Relaxed structures from a DFT study of these cases:
- NH3 adsorbed on a full inhibitor layer of bis(dimethylamino)dimethylsilane (bound by SiMe2(NMe2)2 → SiC6H17N2* + ½ H2; 1.9 per nm²) on bare Ru(0001)
- the reaction C6H17N2Si* + NH3 → SiMe2(NMe2)2 + NH2* at a full inhibitor layer of bis(dimethylamino)dimethylsilane (bound by SiMe2(NMe2)2 → SiC6H17N2* + ½ H2; 1.9 per nm²) on bare Ru(0001)

They can include metastable forms and reference structures, such as a clean host or a free molecule. Learned potentials proposed many of the starting structures, and made any amorphous part.

A slab (C18H54N7Ru100Si3), relaxed in r2SCAN+rVV10 with the first 50 atoms held:
182
Lattice="13.485 0 0 -6.7425 11.6784 0 0 0 27.5" pbc="T T F"
Ru 0 1.557 6
Ru 2.697 1.557 6
Ru 5.394 1.557 6
Ru 8.091 1.557 6
Ru 10.788 1.557 6
Ru -1.349 3.893 6
Ru 1.348 3.893 6
Ru 4.045 3.893 6
Ru 6.742 3.893 6
Ru 9.439 3.893 6
Ru -2.697 6.229 6
Ru 0 6.229 6
Ru 2.697 6.229 6
Ru 5.394 6.229 6
Ru 8.091 6.229 6
Ru -4.046 8.564 6
Ru -1.349 8.564 6
Ru 1.348 8.564 6
Ru 4.045 8.564 6
Ru 6.742 8.564 6
Ru -5.394 10.9 6
Ru -2.697 10.9 6
Ru 0 10.9 6
Ru 2.697 10.9 6
Ru 5.394 10.9 6
Ru 1.348 0.779 8.126
Ru 4.045 0.779 8.126
Ru 6.742 0.779 8.126
Ru 9.439 0.779 8.126
Ru 12.136 0.779 8.126
Ru 0 3.114 8.126
Ru 2.697 3.114 8.126
Ru 5.394 3.114 8.126
Ru 8.091 3.114 8.126
Ru 10.788 3.114 8.126
Ru -1.349 5.45 8.126
Ru 1.348 5.45 8.126
Ru 4.045 5.45 8.126
Ru 6.742 5.45 8.126
Ru 9.439 5.45 8.126
Ru -2.697 7.786 8.126
Ru 0 7.786 8.126
Ru 2.697 7.786 8.126
Ru 5.394 7.786 8.126
Ru 8.091 7.786 8.126
Ru -4.046 10.121 8.126
Ru -1.349 10.121 8.126
Ru 1.348 10.121 8.126
Ru 4.045 10.121 8.126
Ru 6.742 10.121 8.126
Ru 2.692 1.558 10.247
Ru 5.39 1.562 10.243
Ru 8.089 1.558 10.233
Ru -1.353 8.582 10.219
Ru -5.398 10.905 10.237
Ru -2.69 10.905 10.248
Ru 2.697 10.898 10.229
Ru 5.392 10.904 10.248
Ru -0.01 1.56 10.269
Ru 10.804 1.563 10.255
Ru -1.346 3.882 10.255
Ru 1.346 3.892 10.259
Ru 4.057 3.894 10.268
Ru 6.728 3.9 10.268
Ru 9.445 3.892 10.254
Ru -2.704 6.227 10.255
Ru 0.004 6.232 10.251
Ru 2.705 6.225 10.265
Ru 5.394 6.218 10.256
Ru 8.086 6.224 10.251
Ru -4.048 8.562 10.253
Ru 1.343 8.562 10.256
Ru 4.044 8.56 10.258
Ru 6.741 8.564 10.251
Ru -0.014 10.898 10.251
Ru 6.749 0.733 12.275
Ru 1.393 0.77 12.281
Ru 4.037 0.753 12.289
Ru 9.406 0.757 12.261
Ru 2.685 3.091 12.277
Ru 8.105 3.104 12.258
Ru -1.355 5.448 12.279
Ru 1.34 5.455 12.272
Ru 9.448 5.471 12.284
Ru -2.703 7.791 12.33
Ru -0.03 7.794 12.315
Ru 5.399 7.824 12.276
Ru 8.107 7.814 12.279
Ru -4.089 10.144 12.288
Ru 4.038 10.106 12.272
Ru 6.758 10.09 12.283
Ru 1.367 10.164 12.271
Ru 12.136 0.728 12.375
Ru 0.023 3.13 12.395
Ru 5.41 3.073 12.376
Ru 10.748 3.116 12.363
Ru 4.027 5.44 12.377
Ru 6.78 5.48 12.385
Ru 2.668 7.81 12.355
Ru -1.36 10.129 12.397
C -1.399 8.74 14.032
H -2.267 7.959 14.162
H -0.476 8.085 14.247
H 7.704 2.62 14.525
C 10.517 3.03 14.511
C 3.977 5.418 14.542
N 2.424 8.008 14.549
N 5.611 2.939 14.641
H -1.229 5.045 14.626
H 5.732 7.494 14.623
N 12.127 0.55 14.663
H 6.721 1.168 14.736
N -0.075 3.248 14.7
N 6.844 5.666 14.681
H 1.698 8.686 14.744
H 4.174 10.51 14.701
H 0.731 0.152 14.771
H 10.009 0.34 14.819
H 4.516 1.155 14.787
H 9.635 2.467 14.831
H 0.519 5.265 14.79
H 8.929 5.894 14.791
H 7.48 7.673 14.767
H 6.438 10.417 14.827
H 10.415 4.04 14.918
H 4.036 6.442 14.909
H 0.883 10.494 14.864
C 6.826 2.219 15.034
H 3.552 2.627 14.967
H 1.95 3.555 14.995
H 3.055 4.998 14.953
H 2.165 7.122 14.97
H 3.282 8.337 14.981
H 1.487 1.862 15.058
H 8.366 4.25 15.097
C -0.327 4.644 15.109
C 6.624 7.068 15.096
H -4.182 9.626 15.065
C 4.18 11.518 15.145
C 4.496 2.162 15.222
Si 12.002 2.259 15.195
Si 5.468 4.637 15.198
C 6.534 11.456 15.174
C 1.185 2.865 15.348
C 8.141 5.293 15.269
H -3.547 11.228 15.359
Si -1.799 9.504 15.714
C -3.529 10.203 15.733
C 0.756 10.674 15.942
H 6.988 2.256 16.123
H -2.609 6.398 16.138
H 1.189 11.663 16.138
H -0.44 4.729 16.199
H 6.536 7.152 16.19
H 4.188 11.421 16.241
H 4.598 2.071 16.313
N -0.643 10.663 16.286
H 6.564 11.458 16.273
H 1.119 2.942 16.443
H 8.156 5.494 16.35
H -3.796 7.649 16.523
H 1.363 9.952 16.519
H -0.093 6.99 16.629
H -3.957 10.178 16.74
C -2.85 7.21 16.845
N -1.819 8.226 16.915
C 12.026 2.208 17.084
C 5.549 4.565 17.084
H 11.112 1.731 17.448
C -0.552 7.683 17.358
H -0.612 1.674 17.521
H -1.457 3.221 17.494
H 6.399 4.001 17.479
H 4.638 4.112 17.482
H 5.607 5.573 17.503
H 0.161 8.485 17.551
C -0.887 11.207 17.611
H 6.249 0.551 17.679
H -3.007 6.752 17.83
H -1.957 11.243 17.821
H -0.684 7.123 18.292
H -0.412 10.615 18.409

A slab (C18H54N7Ru100Si3), relaxed in r2SCAN+rVV10 with the first 50 atoms held:
182
Lattice="13.485 0 0 -6.7425 11.6784 0 0 0 27.5" pbc="T T F"
Ru 0 1.557 6
Ru 2.697 1.557 6
Ru 5.394 1.557 6
Ru 8.091 1.557 6
Ru 10.788 1.557 6
Ru -1.349 3.893 6
Ru 1.348 3.893 6
Ru 4.045 3.893 6
Ru 6.742 3.893 6
Ru 9.439 3.893 6
Ru -2.697 6.229 6
Ru 0 6.229 6
Ru 2.697 6.229 6
Ru 5.394 6.229 6
Ru 8.091 6.229 6
Ru -4.046 8.564 6
Ru -1.349 8.564 6
Ru 1.348 8.564 6
Ru 4.045 8.564 6
Ru 6.742 8.564 6
Ru -5.394 10.9 6
Ru -2.697 10.9 6
Ru 0 10.9 6
Ru 2.697 10.9 6
Ru 5.394 10.9 6
Ru 1.348 0.779 8.126
Ru 4.045 0.779 8.126
Ru 6.742 0.779 8.126
Ru 9.439 0.779 8.126
Ru 12.136 0.779 8.126
Ru 0 3.114 8.126
Ru 2.697 3.114 8.126
Ru 5.394 3.114 8.126
Ru 8.091 3.114 8.126
Ru 10.788 3.114 8.126
Ru -1.349 5.45 8.126
Ru 1.348 5.45 8.126
Ru 4.045 5.45 8.126
Ru 6.742 5.45 8.126
Ru 9.439 5.45 8.126
Ru -2.697 7.786 8.126
Ru 0 7.786 8.126
Ru 2.697 7.786 8.126
Ru 5.394 7.786 8.126
Ru 8.091 7.786 8.126
Ru -4.046 10.121 8.126
Ru -1.349 10.121 8.126
Ru 1.348 10.121 8.126
Ru 4.045 10.121 8.126
Ru 6.742 10.121 8.126
Ru 2.693 1.557 10.246
Ru 5.389 1.563 10.244
Ru 8.089 1.558 10.233
Ru -1.353 8.58 10.219
Ru 6.743 8.566 10.249
Ru -5.4 10.906 10.24
Ru -2.688 10.905 10.248
Ru -0.015 10.897 10.247
Ru 2.697 10.897 10.226
Ru 5.392 10.906 10.249
Ru -0.011 1.558 10.269
Ru 10.802 1.562 10.252
Ru -1.347 3.882 10.255
Ru 1.347 3.892 10.257
Ru 4.059 3.895 10.272
Ru 6.728 3.902 10.271
Ru 9.444 3.893 10.256
Ru -2.704 6.23 10.256
Ru 0.003 6.229 10.25
Ru 2.706 6.225 10.267
Ru 5.395 6.217 10.257
Ru 8.085 6.225 10.255
Ru -4.046 8.561 10.257
Ru 1.344 8.561 10.253
Ru 4.045 8.56 10.257
Ru 6.744 0.729 12.27
Ru 1.385 0.762 12.28
Ru 4.039 0.758 12.291
Ru 9.401 0.758 12.259
Ru 2.695 3.084 12.274
Ru 8.105 3.107 12.26
Ru -1.353 5.449 12.276
Ru 1.339 5.456 12.273
Ru 9.444 5.474 12.285
Ru -2.705 7.789 12.337
Ru -0.03 7.79 12.316
Ru 5.399 7.825 12.275
Ru 8.107 7.817 12.279
Ru -4.087 10.145 12.29
Ru 4.039 10.108 12.266
Ru 6.753 10.099 12.286
Ru 1.364 10.165 12.265
Ru 12.118 0.734 12.38
Ru 0.025 3.123 12.383
Ru 5.41 3.071 12.384
Ru 10.751 3.131 12.363
Ru 4.024 5.436 12.379
Ru 6.778 5.487 12.392
Ru 2.673 7.814 12.352
Ru -1.352 10.122 12.397
C -1.346 8.718 14.032
H -2.261 8.033 14.228
H -0.461 7.957 14.163
H 7.802 2.937 14.444
C 10.584 3.204 14.518
C 3.913 5.318 14.542
H 5.51 7.438 14.527
N 2.477 8.091 14.545
H 9.833 0.608 14.722
N 11.972 0.598 14.675
H 7.062 1.345 14.669
N 5.7 2.948 14.658
N 0.015 3.16 14.674
N 6.786 5.732 14.704
H 1.889 8.9 14.717
H -3.809 9.739 14.664
H 3.845 10.692 14.712
H -0.952 5.06 14.755
H 0.812 5.107 14.773
H 7.23 7.795 14.757
H 4.777 1.06 14.857
H 1.439 1.601 14.879
H 9.67 2.737 14.891
H 2.075 3.228 14.874
H 10.578 4.24 14.87
H 3.051 4.747 14.893
H 8.831 6.183 14.9
H 6.063 10.364 14.9
H -6.237 11.653 14.881
C 7.016 2.394 14.982
H 3.811 6.305 14.99
H 2.049 7.282 14.985
H 3.38 8.264 14.978
H 0.81 10.758 14.956
C 10.678 0.032 15.115
C -0.062 4.557 15.146
C 6.419 7.121 15.058
Si 12.008 2.317 15.193
H 3.712 2.436 15.173
C 1.253 2.611 15.238
H 8.442 4.497 15.229
Si 5.453 4.638 15.206
C 6.261 11.388 15.246
C 4.718 2.057 15.313
C 8.092 5.512 15.359
H -4.203 11.305 15.38
C -3.837 10.294 15.61
Si -1.143 9.454 15.763
C 0.393 10.515 15.943
H 7.237 2.448 16.062
H 6.257 7.23 16.142
H -0.066 4.602 16.244
N -2.539 10.344 16.227
H 3.872 11.665 16.212
H 1.249 2.635 16.339
H -4.585 9.802 16.256
H 6.242 11.402 16.345
H 4.934 1.965 16.387
H 8.031 5.736 16.433
H -2.111 6.42 16.436
H 0.105 11.467 16.397
H 0.507 6.683 16.63
H 1.177 10.086 16.569
H -3.063 7.846 16.878
N -0.993 8.172 16.943
C 12.044 2.287 17.082
C 5.513 4.578 17.093
C -2.143 7.3 17.1
C 0.24 7.513 17.306
H 1.073 8.215 17.314
H 3.706 0.238 17.533
H -0.606 1.74 17.525
H 11.12 1.839 17.458
H -1.414 3.307 17.473
H 4.618 4.084 17.479
H 6.381 4.056 17.502
H 5.516 5.59 17.509
C -2.587 10.914 17.556
H -1.587 10.999 17.984
H -2.209 6.931 18.132
H -3.19 10.3 18.245
H 0.16 7.086 18.314

A slab (C18H51N6Ru100Si3), relaxed in r2SCAN+rVV10 with the first 50 atoms held:
178
Lattice="13.485 0 0 -6.7425 11.6784 0 0 0 27.5" pbc="T T F"
Ru 0 1.557 6
Ru 2.697 1.557 6
Ru 5.394 1.557 6
Ru 8.091 1.557 6
Ru 10.788 1.557 6
Ru -1.349 3.893 6
Ru 1.348 3.893 6
Ru 4.045 3.893 6
Ru 6.742 3.893 6
Ru 9.439 3.893 6
Ru -2.697 6.229 6
Ru 0 6.229 6
Ru 2.697 6.229 6
Ru 5.394 6.229 6
Ru 8.091 6.229 6
Ru -4.046 8.564 6
Ru -1.349 8.564 6
Ru 1.348 8.564 6
Ru 4.045 8.564 6
Ru 6.742 8.564 6
Ru -5.394 10.9 6
Ru -2.697 10.9 6
Ru 0 10.9 6
Ru 2.697 10.9 6
Ru 5.394 10.9 6
Ru 1.348 0.779 8.126
Ru 4.045 0.779 8.126
Ru 6.742 0.779 8.126
Ru 9.439 0.779 8.126
Ru 12.136 0.779 8.126
Ru 0 3.114 8.126
Ru 2.697 3.114 8.126
Ru 5.394 3.114 8.126
Ru 8.091 3.114 8.126
Ru 10.788 3.114 8.126
Ru -1.349 5.45 8.126
Ru 1.348 5.45 8.126
Ru 4.045 5.45 8.126
Ru 6.742 5.45 8.126
Ru 9.439 5.45 8.126
Ru -2.697 7.786 8.126
Ru 0 7.786 8.126
Ru 2.697 7.786 8.126
Ru 5.394 7.786 8.126
Ru 8.091 7.786 8.126
Ru -4.046 10.121 8.126
Ru -1.349 10.121 8.126
Ru 1.348 10.121 8.126
Ru 4.045 10.121 8.126
Ru 6.742 10.121 8.126
Ru 2.69 1.555 10.248
Ru 5.394 1.561 10.248
Ru 8.085 1.557 10.238
Ru 2.704 6.22 10.248
Ru -1.35 8.581 10.216
Ru 6.745 8.568 10.25
Ru -5.398 10.905 10.238
Ru -0.012 10.898 10.248
Ru 2.698 10.901 10.243
Ru 5.394 10.902 10.244
Ru -0.01 1.56 10.272
Ru 10.801 1.559 10.251
Ru -1.343 3.882 10.252
Ru 1.344 3.886 10.262
Ru 4.058 3.89 10.258
Ru 6.73 3.9 10.276
Ru 9.444 3.893 10.251
Ru -2.7 6.233 10.263
Ru 0.002 6.229 10.254
Ru 5.399 6.219 10.251
Ru 8.086 6.225 10.252
Ru -4.042 8.561 10.26
Ru 1.349 8.56 10.256
Ru 4.043 8.565 10.256
Ru -2.685 10.902 10.251
Ru 4.043 0.746 12.286
Ru 6.746 0.741 12.285
Ru 1.39 0.772 12.284
Ru 9.397 0.762 12.263
Ru 2.679 3.09 12.275
Ru 8.098 3.107 12.269
Ru 10.733 3.114 12.34
Ru -1.36 5.44 12.284
Ru 1.351 5.473 12.275
Ru 4.012 5.465 12.346
Ru 9.441 5.472 12.285
Ru -2.701 7.795 12.344
Ru 0.007 7.784 12.323
Ru 2.681 7.796 12.292
Ru 5.385 7.825 12.273
Ru 8.118 7.815 12.281
Ru -4.084 10.146 12.291
Ru 1.383 10.134 12.292
Ru 4.027 10.083 12.286
Ru 6.763 10.095 12.282
Ru 12.126 0.728 12.372
Ru 0.011 3.123 12.407
Ru 5.402 3.087 12.379
Ru 6.767 5.49 12.386
Ru -1.341 10.12 12.394
C -1.303 8.684 14.006
H -0.434 7.903 14.15
H -2.237 8.05 14.249
C 10.378 3.001 14.462
H -1.426 5.03 14.512
C 3.806 5.571 14.491
N 12.066 0.558 14.644
H 3.331 2.802 14.633
H 5.604 7.568 14.568
H 0.68 0.266 14.747
H 9.503 2.405 14.741
N 5.419 3.061 14.652
N -0.208 3.279 14.718
N 6.731 5.746 14.668
H 7.365 7.76 14.714
H 4.175 10.459 14.703
H 9.954 0.261 14.801
H 4.263 1.309 14.822
H 7.494 2.646 14.802
H 2.897 5.072 14.834
H 0.312 5.323 14.782
H 3.72 6.609 14.831
H -3.653 9.919 14.797
H 6.459 10.477 14.829
H 6.429 1.248 14.892
H 10.236 3.999 14.887
H 8.81 5.968 14.874
C 6.507 7.16 15.043
H 0.767 11.178 15.029
C 4.203 2.365 15.114
H 8.227 4.323 15.14
C -0.531 4.681 15.056
C 4.146 11.476 15.126
H 1.405 1.99 15.195
C 6.547 2.291 15.204
Si 11.871 2.262 15.174
Si 5.298 4.785 15.174
H 1.499 9.604 15.239
C 6.506 11.524 15.161
H 1.753 3.715 15.273
C 8.001 5.367 15.313
C 1.005 2.956 15.489
H -4.008 11.449 15.6
Si -0.92 9.49 15.676
C 0.761 10.293 15.667
C -3.562 10.456 15.748
H -0.724 4.799 16.131
H 6.405 7.269 16.133
H 4.095 2.418 16.207
N -2.181 10.571 16.153
H 4.154 11.391 16.222
H 6.565 2.329 16.302
H 6.541 11.541 16.261
H 7.967 5.56 16.394
H -4.178 9.927 16.498
H 0.81 2.971 16.57
H -2.1 6.584 16.592
H 0.605 6.684 16.62
H 1.094 10.568 16.673
N -0.812 8.263 16.911
H -2.897 8.099 17.028
C 11.818 2.217 17.061
C 5.343 4.751 17.061
C -2.005 7.495 17.205
H 1.27 8.228 17.157
C 0.41 7.565 17.251
H 10.857 1.802 17.378
H 5.336 5.773 17.448
H 4.198 0.493 17.464
H -0.881 1.63 17.54
H -1.617 3.229 17.471
H 6.209 4.244 17.492
H 4.446 4.268 17.454
C -2.052 11.191 17.458
H -1.001 11.341 17.714
H -2.014 7.185 18.258
H 0.369 7.218 18.291
H -2.508 10.585 18.256

A slab (C18H51N6Ru100Si3), relaxed in r2SCAN+rVV10 with the first 50 atoms held:
178
Lattice="13.485 0 0 -6.7425 11.6784 0 0 0 27.5" pbc="T T F"
Ru 0 1.557 6
Ru 2.697 1.557 6
Ru 5.394 1.557 6
Ru 8.091 1.557 6
Ru 10.788 1.557 6
Ru -1.349 3.893 6
Ru 1.348 3.893 6
Ru 4.045 3.893 6
Ru 6.742 3.893 6
Ru 9.439 3.893 6
Ru -2.697 6.229 6
Ru 0 6.229 6
Ru 2.697 6.229 6
Ru 5.394 6.229 6
Ru 8.091 6.229 6
Ru -4.046 8.564 6
Ru -1.349 8.564 6
Ru 1.348 8.564 6
Ru 4.045 8.564 6
Ru 6.742 8.564 6
Ru -5.394 10.9 6
Ru -2.697 10.9 6
Ru 0 10.9 6
Ru 2.697 10.9 6
Ru 5.394 10.9 6
Ru 1.348 0.779 8.126
Ru 4.045 0.779 8.126
Ru 6.742 0.779 8.126
Ru 9.439 0.779 8.126
Ru 12.136 0.779 8.126
Ru 0 3.114 8.126
Ru 2.697 3.114 8.126
Ru 5.394 3.114 8.126
Ru 8.091 3.114 8.126
Ru 10.788 3.114 8.126
Ru -1.349 5.45 8.126
Ru 1.348 5.45 8.126
Ru 4.045 5.45 8.126
Ru 6.742 5.45 8.126
Ru 9.439 5.45 8.126
Ru -2.697 7.786 8.126
Ru 0 7.786 8.126
Ru 2.697 7.786 8.126
Ru 5.394 7.786 8.126
Ru 8.091 7.786 8.126
Ru -4.046 10.121 8.126
Ru -1.349 10.121 8.126
Ru 1.348 10.121 8.126
Ru 4.045 10.121 8.126
Ru 6.742 10.121 8.126
Ru 2.692 1.557 10.248
Ru 5.394 1.561 10.248
Ru 8.087 1.555 10.238
Ru 2.705 6.221 10.249
Ru -1.348 8.581 10.216
Ru 6.745 8.568 10.249
Ru -5.398 10.905 10.238
Ru -0.014 10.897 10.249
Ru 2.698 10.901 10.243
Ru 5.393 10.902 10.245
Ru -0.009 1.561 10.27
Ru 10.802 1.56 10.254
Ru -1.343 3.881 10.254
Ru 1.344 3.888 10.258
Ru 4.057 3.891 10.26
Ru 6.728 3.901 10.273
Ru 9.444 3.892 10.255
Ru -2.701 6.227 10.257
Ru 0.002 6.234 10.258
Ru 5.399 6.219 10.252
Ru 8.087 6.224 10.251
Ru -4.045 8.561 10.254
Ru 1.346 8.559 10.26
Ru 4.042 8.565 10.257
Ru -2.686 10.903 10.251
Ru 6.747 0.732 12.281
Ru 1.394 0.771 12.283
Ru 4.041 0.753 12.29
Ru 9.4 0.762 12.264
Ru 2.685 3.087 12.275
Ru 8.099 3.108 12.266
Ru -1.358 5.443 12.283
Ru 1.351 5.476 12.275
Ru 4.015 5.46 12.349
Ru 9.443 5.471 12.285
Ru -2.697 7.788 12.329
Ru 0.008 7.793 12.334
Ru 2.681 7.798 12.294
Ru 5.385 7.824 12.274
Ru 8.118 7.816 12.278
Ru -4.086 10.144 12.29
Ru 1.382 10.136 12.295
Ru 4.024 10.084 12.286
Ru 6.762 10.096 12.282
Ru 12.136 0.729 12.372
Ru 0.019 3.125 12.399
Ru 5.398 3.086 12.378
Ru 10.741 3.115 12.353
Ru 6.77 5.492 12.385
Ru -1.353 10.122 12.395
C -1.379 8.695 14.01
H -2.24 7.911 14.157
H -0.438 8.068 14.244
H 7.638 2.815 14.533
C 10.454 3.024 14.492
C 3.825 5.518 14.497
H 5.545 7.544 14.54
N 12.108 0.558 14.642
N 5.537 3.051 14.646
H -1.302 5.052 14.56
N -0.13 3.268 14.698
N 6.736 5.764 14.671
H 7.299 7.799 14.696
H 4.175 10.488 14.702
H 0.718 0.19 14.769
H 9.994 0.316 14.768
H 4.546 1.214 14.841
H 6.724 1.332 14.838
H 9.578 2.443 14.797
H 2.931 4.994 14.839
H 0.443 5.3 14.802
H 6.441 10.441 14.817
H 3.488 2.626 14.912
H 10.33 4.03 14.906
H 8.802 6.073 14.872
H 3.712 6.549 14.853
H 0.987 9.965 14.86
C 6.459 7.173 15.025
H 1.436 1.904 15.121
C 6.784 2.402 15.074
H 1.88 3.604 15.097
C -0.409 4.669 15.079
H -4.14 9.631 15.104
C 4.166 11.508 15.115
C 4.45 2.235 15.226
Si 11.949 2.266 15.18
H 8.297 4.414 15.187
Si 5.333 4.763 15.177
C 6.522 11.481 15.163
C 8.021 5.451 15.327
H -3.464 11.234 15.264
C 1.109 2.901 15.402
Si -1.744 9.491 15.687
C -3.455 10.238 15.711
H 1.315 11.491 15.682
C 0.867 10.497 15.81
H 6.341 7.295 16.113
H 6.956 2.515 16.155
H -0.576 4.764 16.161
H -2.642 6.407 16.219
N -0.527 10.615 16.17
H 4.154 11.434 16.212
H 4.513 2.203 16.323
H 6.541 11.482 16.262
H 7.975 5.672 16.402
H 0.99 2.969 16.492
H -3.787 7.71 16.559
H 1.462 9.966 16.574
H -0.092 6.951 16.718
H -3.852 10.291 16.729
C -2.851 7.257 16.891
N -1.79 8.242 16.911
C 11.948 2.213 17.068
C 5.372 4.717 17.063
H 6.497 0.606 17.414
H 11.015 1.762 17.416
H 4.449 4.272 17.444
C -0.541 7.693 17.398
C -0.712 11.291 17.439
H -0.713 1.655 17.519
H -1.512 3.226 17.479
H 6.21 4.164 17.495
H 5.412 5.734 17.462
H 0.191 8.487 17.546
H -1.774 11.424 17.655
H -3.013 6.846 17.897
H -0.265 10.739 18.281
H -0.698 7.198 18.364

A slab (C12H36N5Ru100Si2), relaxed in r2SCAN+rVV10 with the first 50 atoms held:
155
Lattice="13.485 0 0 -6.7425 11.6784 0 0 0 27.5" pbc="T T F"
Ru 0 1.557 6
Ru 2.697 1.557 6
Ru 5.394 1.557 6
Ru 8.091 1.557 6
Ru 10.788 1.557 6
Ru -1.349 3.893 6
Ru 1.348 3.893 6
Ru 4.045 3.893 6
Ru 6.742 3.893 6
Ru 9.439 3.893 6
Ru -2.697 6.229 6
Ru 0 6.229 6
Ru 2.697 6.229 6
Ru 5.394 6.229 6
Ru 8.091 6.229 6
Ru -4.046 8.564 6
Ru -1.349 8.564 6
Ru 1.348 8.564 6
Ru 4.045 8.564 6
Ru 6.742 8.564 6
Ru -5.394 10.9 6
Ru -2.697 10.9 6
Ru 0 10.9 6
Ru 2.697 10.9 6
Ru 5.394 10.9 6
Ru 1.348 0.779 8.126
Ru 4.045 0.779 8.126
Ru 6.742 0.779 8.126
Ru 9.439 0.779 8.126
Ru 12.136 0.779 8.126
Ru 0 3.114 8.126
Ru 2.697 3.114 8.126
Ru 5.394 3.114 8.126
Ru 8.091 3.114 8.126
Ru 10.788 3.114 8.126
Ru -1.349 5.45 8.126
Ru 1.348 5.45 8.126
Ru 4.045 5.45 8.126
Ru 6.742 5.45 8.126
Ru 9.439 5.45 8.126
Ru -2.697 7.786 8.126
Ru 0 7.786 8.126
Ru 2.697 7.786 8.126
Ru 5.394 7.786 8.126
Ru 8.091 7.786 8.126
Ru -4.046 10.121 8.126
Ru -1.349 10.121 8.126
Ru 1.348 10.121 8.126
Ru 4.045 10.121 8.126
Ru 6.742 10.121 8.126
Ru 2.699 1.557 10.246
Ru -2.706 6.231 10.246
Ru 0.009 6.23 10.244
Ru 2.708 6.221 10.242
Ru 5.394 6.224 10.242
Ru -1.354 8.587 10.222
Ru 1.353 8.566 10.247
Ru -5.398 10.908 10.248
Ru 2.689 10.902 10.241
Ru -0.002 1.567 10.271
Ru 5.393 1.554 10.255
Ru 8.088 1.557 10.254
Ru 10.798 1.56 10.254
Ru -1.347 3.881 10.252
Ru 1.349 3.893 10.253
Ru 4.052 3.895 10.26
Ru 6.741 3.892 10.256
Ru 9.443 3.891 10.253
Ru 8.087 6.23 10.256
Ru -4.047 8.562 10.257
Ru 4.045 8.551 10.255
Ru 6.745 8.566 10.254
Ru -2.694 10.904 10.254
Ru -0.003 10.904 10.255
Ru 5.405 10.909 10.259
Ru 1.383 0.776 12.281
Ru 4.056 0.787 12.305
Ru 6.738 0.773 12.307
Ru 9.4 0.786 12.285
Ru 2.734 3.122 12.292
Ru 5.395 3.105 12.311
Ru 8.067 3.121 12.296
Ru 10.753 3.147 12.34
Ru 6.738 5.449 12.307
Ru -1.35 5.461 12.261
Ru 1.38 5.467 12.278
Ru 4.056 5.458 12.305
Ru 9.403 5.465 12.292
Ru -2.702 7.783 12.324
Ru -0.044 7.78 12.292
Ru 5.421 7.782 12.303
Ru 8.067 7.777 12.301
Ru -4.082 10.144 12.318
Ru 4.091 10.111 12.25
Ru 6.744 10.097 12.292
Ru 12.138 0.773 12.378
Ru 0.036 3.155 12.376
Ru 2.694 7.804 12.355
Ru -1.36 10.125 12.373
Ru 1.414 10.092 12.355
C -1.365 8.748 14.018
N 2.138 8.954 14.02
H -0.484 8.027 14.202
H -2.259 8.061 14.241
H -4.347 10.364 14.369
C 10.613 3.406 14.476
H 9.833 0.848 14.603
N 0.095 3.3 14.636
H 1.452 8.503 14.614
H 2.898 9.253 14.622
N 11.974 0.784 14.656
H -0.818 5.233 14.721
H 0.958 5.229 14.707
H 3.826 10.911 14.713
H 1.505 1.72 14.814
H 10.632 4.463 14.771
H 9.668 3.005 14.861
H 2.189 3.338 14.855
H 6.041 10.542 14.946
H 0.488 0.154 14.984
C 10.648 0.266 15.056
C 0.069 4.708 15.092
H 6.375 0.308 15.181
Si -1.441 2.514 15.165
C 1.34 2.727 15.19
H -3.992 8.788 15.153
C -4.074 9.857 15.349
H 0.911 10.796 15.29
C 6.223 11.567 15.29
H 3.613 0.774 15.372
Si -1.319 9.761 15.637
C -0.035 11.105 15.737
N -2.895 10.415 15.927
H -4.953 10.023 15.985
H 10.518 0.28 16.147
H 0.089 4.768 16.189
C 3.687 0.138 16.27
H 1.325 2.724 16.288
H 0.653 7.328 16.408
H 6.143 11.595 16.385
H -1.889 6.749 16.544
H 0.138 11.389 16.78
H 2.775 0.271 16.862
H 4.527 0.494 16.865
N -0.96 8.638 16.925
H 1.113 8.964 16.932
C -1.396 2.506 17.048
C 0.395 8.158 17.093
C -1.94 7.613 17.229
H -2.947 8.028 17.178
H 11.201 2.009 17.445
H -1.429 3.533 17.419
H -0.522 2.022 17.49
H 0.541 7.781 18.112
H -1.786 7.234 18.246
